Relaxed surfaces of Sc2TeO6 (P42/mnm)

Miller indices refer to the conventional cell with roughly a = 4.8 Å, c = 9.4 Å. A slab's termination, or an adsorbate's site, needn't be the most stable one. Unless it was free, the lattice is the bulk crystal's, which may come from another functional.

A (110) slab (48 O, 16 Sc and 8 Te atoms), relaxed in r2SCAN:
72
Lattice="6.7015 0 0 0 9.4597 0 0 0 27.7815" pbc="T T F"
O 0 0 7.461
O 0 3.293 7.496
O 0 6.167 7.496
Sc 0 1.526 8.554
Sc 0 7.933 8.554
Te 0 4.73 8.68
O 2.026 4.73 8.734
O 4.675 4.73 8.734
O 2.134 1.422 8.788
O 4.568 1.422 8.788
O 2.134 8.038 8.788
O 4.568 8.038 8.788
Sc 3.351 3.19 9.018
Sc 3.351 6.27 9.018
Te 3.351 0 9.102
O 0 3.329 10.048
O 0 6.131 10.048
O 0 0 10.211
O 3.351 0 10.945
O 3.351 3.262 11.003
O 3.351 6.197 11.003
Te 0 0 12.094
Sc 0 3.168 12.053
Sc 0 6.292 12.053
O 1.271 1.461 12.193
O 5.43 1.461 12.193
O 1.433 4.73 12.203
O 5.269 4.73 12.203
O 1.271 7.999 12.193
O 5.43 7.999 12.193
Te 3.351 4.73 12.291
Sc 3.351 1.578 12.407
Sc 3.351 7.882 12.407
O 3.351 3.291 13.551
O 3.351 6.168 13.551
O 3.351 0 13.721
O 0 0 14.061
O 0 3.291 14.231
O 0 6.168 14.231
Sc 0 1.578 15.374
Sc 0 7.882 15.374
Te 0 4.73 15.49
O 2.079 1.461 15.589
O 4.622 1.461 15.589
O 1.918 4.73 15.578
O 4.783 4.73 15.578
O 2.079 7.999 15.589
O 4.622 7.999 15.589
Te 3.351 0 15.687
Sc 3.351 3.168 15.728
Sc 3.351 6.292 15.728
O 0 0 16.837
O 0 3.262 16.779
O 0 6.197 16.779
O 3.351 0 17.57
O 3.351 3.329 17.734
O 3.351 6.131 17.734
Te 0 0 18.68
Sc 0 3.19 18.764
Sc 0 6.27 18.764
O 1.217 1.422 18.993
O 5.485 1.422 18.993
O 1.324 4.73 19.048
O 5.377 4.73 19.048
O 1.217 8.038 18.993
O 5.485 8.038 18.993
Te 3.351 4.73 19.101
Sc 3.351 1.526 19.227
Sc 3.351 7.933 19.227
O 3.351 0 20.32
O 3.351 3.293 20.285
O 3.351 6.167 20.285

A (100) slab (36 O, 12 Sc and 6 Te atoms), relaxed in r2SCAN:
54
Lattice="4.7387 0 0 0 9.4597 0 0 0 28.7473" pbc="T T F"
O 0.608 4.73 7.407
O 0.765 1.4 7.488
O 0.765 8.06 7.488
Sc 0.107 3.191 8.383
Sc 0.107 6.269 8.383
Te 0.129 0 8.534
O 3.733 1.391 9.253
O 3.733 8.069 9.253
O 3.649 4.73 9.356
O 1.359 0 9.943
O 1.456 3.256 9.928
O 1.456 6.204 9.928
Sc 2.44 1.574 10.845
Te 2.383 4.73 10.778
Sc 2.44 7.886 10.845
O 3.304 3.288 11.681
O 3.304 6.172 11.681
O 3.435 0 11.818
O 1.044 4.73 12.179
O 0.945 1.457 12.321
O 0.945 8.003 12.321
Te 0.047 0 13.203
Sc 0.039 3.17 13.178
Sc 0.039 6.289 13.178
O 3.877 1.454 14.08
O 3.877 8.005 14.08
O 3.771 4.73 14.166
O 1.402 0 14.581
O 1.507 3.275 14.667
O 1.507 6.184 14.667
Te 2.416 4.73 15.544
Sc 2.408 1.559 15.569
Sc 2.408 7.9 15.569
O 3.314 3.273 16.426
O 3.314 6.186 16.426
O 3.413 0 16.568
O 1.066 4.73 16.929
O 0.934 1.442 17.067
O 0.934 8.018 17.067
Sc 0.071 3.156 17.902
Sc 0.071 6.304 17.902
Te 0.014 0 17.969
O 3.826 1.474 18.819
O 3.728 4.73 18.805
O 3.826 7.985 18.819
O 1.28 0 19.392
O 1.363 3.339 19.494
O 1.363 6.12 19.494
Te 2.498 4.73 20.213
Sc 2.477 1.539 20.364
Sc 2.477 7.92 20.364
O 2.977 0 21.34
O 3.135 3.33 21.259
O 3.135 6.13 21.259

A (211) slab (60 O, 20 Sc and 10 Te atoms), relaxed in r2SCAN:
90
Lattice="10.5802 0 0 4.2448 9.7086 0 0 0 26.1433" pbc="T T F"
O 6.432 8.004 7.447
O 9.115 1.955 7.915
O 9.241 7.154 8.103
O 7.118 5.447 8.173
Sc 4.708 8.457 8.42
Sc 7.813 3.71 8.456
O 0.921 0.694 8.724
O 12.095 5.667 8.797
Te 7.507 7.221 8.793
Te 10.49 2.307 9.103
O 9.699 4.06 9.103
O 13.478 8.589 9.234
O 7.988 9.098 9.425
O 1.661 2.899 9.459
O 4.391 4.257 9.491
Sc 10.375 6.055 9.478
Sc 2.831 1.143 9.788
O 5.763 7.472 9.799
O 6.979 3.129 10.123
O 4.748 1.679 10.235
Sc 2.456 4.818 10.187
Sc 9.822 9.464 10.339
O 8.29 6.477 10.41
O 11.032 7.814 10.364
O 9.918 1.853 10.796
O 7.576 0.351 10.976
Te 5.217 3.486 10.963
Te 12.775 8.356 10.96
O 3.05 6.624 11.084
O 11.19 5.002 11.306
O 2.239 0.643 11.611
O 5.906 5.176 11.624
Sc 4.988 7.054 11.683
O 14.463 8.909 11.738
Sc 8.021 2.216 11.83
O 3.539 3.626 11.853
O 9.1 9.187 12.177
O 8.855 4.048 12.346
Sc 7.788 5.868 12.325
O 6.103 2.589 12.433
Sc 10.86 1.005 12.517
O 6.804 7.795 12.465
O 12.143 8.015 12.786
O 11.468 2.899 13.021
Te 10.58 4.626 13.072
O 9.693 6.353 13.122
Te 7.412 9.48 13.072
O 9.017 1.237 13.358
Sc 10.301 8.247 13.626
O 3.777 1.456 13.678
O 4.477 6.662 13.71
Sc 2.792 3.384 13.818
O 12.305 5.204 13.798
O 1.48 0.065 13.966
O 7.041 5.626 14.291
Sc 13.139 7.036 14.313
O 6.697 0.343 14.405
Sc 5.592 2.198 14.46
O 4.674 4.075 14.519
O 8.341 8.608 14.532
O 9.97 4.25 14.837
O 7.53 2.628 15.059
Te 8.385 0.895 15.184
Te 5.363 5.766 15.181
O 13.584 8.901 15.167
O 11.243 7.399 15.347
O 2.29 2.775 15.733
O 10.129 1.437 15.779
Sc 5.002 9.497 15.804
O 5.832 7.572 15.908
Sc 8.124 4.434 15.956
O 3.602 6.123 16.02
O 4.817 1.78 16.344
Sc 7.749 8.109 16.356
O 2.593 0.153 16.718
Sc 10.785 3.197 16.665
O 6.189 4.994 16.652
O 8.919 6.352 16.684
O 7.682 0.663 16.909
O 11.461 5.191 17.04
Te 10.67 6.944 17.041
O 9.065 3.585 17.346
Te 3.073 2.03 17.35
O 9.659 8.558 17.419
Sc 5.872 0.794 17.723
Sc 2.768 5.542 17.687
O 1.339 2.098 18.04
O 3.462 3.805 17.97
O 12.046 7.297 18.229
O 4.149 1.247 18.696

A (201) slab (60 O, 20 Sc and 10 Te atoms), relaxed in r2SCAN:
90
Lattice="4.7387 0 0 0 19.5037 0 0 0 27.6797" pbc="T T F"
O 0.596 6.876 7.396
O 0.779 9.62 8.083
Sc 4.664 5.021 8.187
O 3.52 3.459 8.325
O 1.542 1.605 8.587
Te 0.123 8.042 8.784
O 0.592 12.857 8.799
O 3.742 6.481 9.238
Sc 2.418 19.32 9.264
O 1.383 4.536 9.374
Sc 0.097 11.164 9.425
O 3.647 17.832 9.48
Te 2.369 2.85 9.717
O 0.924 16.004 9.737
O 3.706 9.178 9.785
O 1.369 7.648 10.108
Sc 0.13 14.136 10.141
O 3.407 1.296 10.267
O 1.061 18.832 10.556
Sc 2.417 5.899 10.729
O 3.642 12.38 10.718
O 1.454 10.814 10.92
Te 0.021 17.168 10.881
O 3.318 4.051 10.95
O 1.086 2.53 11.15
Sc 2.417 8.985 11.424
O 3.735 15.618 11.377
O 1.437 13.648 11.625
Sc 0.04 0.752 11.724
O 3.42 7.218 11.968
O 0.917 5.673 12.094
Te 2.386 12.044 12.117
O 3.85 18.408 12.107
O 1.316 16.85 12.33
Sc 0.031 3.78 12.466
O 3.309 10.413 12.618
O 0.933 8.489 12.801
Sc 2.384 15.116 12.851
O 3.753 2.058 13.044
O 1.495 0.518 13.181
Te 0.029 6.875 13.312
O 3.291 13.241 13.311
O 1.04 11.688 13.472
Sc 2.391 18.111 13.572
O 3.849 5.241 13.766
O 1.48 3.342 13.914
Sc 0.022 9.976 14.108
O 3.41 16.399 14.208
Te 2.398 1.709 14.368
O 0.922 14.846 14.369
O 3.864 8.066 14.499
O 1.384 6.526 14.635
Sc 0.015 12.971 14.829
O 3.303 0.094 14.879
O 0.94 17.674 15.062
Sc 2.4 4.803 15.214
O 3.686 11.237 15.35
O 3.286 2.91 15.586
O 1.481 9.679 15.572
Te 0.017 16.043 15.563
O 1.05 1.365 15.712
Sc 2.409 7.832 15.955
O 3.807 14.439 16.055
O 1.365 12.469 16.302
Sc 0.048 19.102 16.255
O 3.455 6.053 16.53
O 0.949 4.532 16.729
Te 2.39 10.919 16.799
O 3.824 17.273 16.76
Sc 0.048 2.684 16.951
O 1.273 15.707 16.962
O 3.43 9.255 17.124
O 1.038 7.287 17.413
Sc 2.499 13.951 17.539
O 3.739 0.936 17.572
O 3.294 12.083 17.943
O 1.337 18.909 17.894
Te 4.738 5.733 17.962
O 1.278 10.256 18.2
O 3.753 4.047 18.306
Sc 2.466 16.923 18.254
O 1.373 2.103 18.442
Sc 0.048 8.767 18.416
Te 2.493 0.542 18.896
O 2.962 15.231 18.88
O 3.912 6.978 19.093
O 1.15 5.125 19.355
Sc 2.295 3.563 19.493
O 3.148 18.467 19.597
O 2.966 1.707 20.284
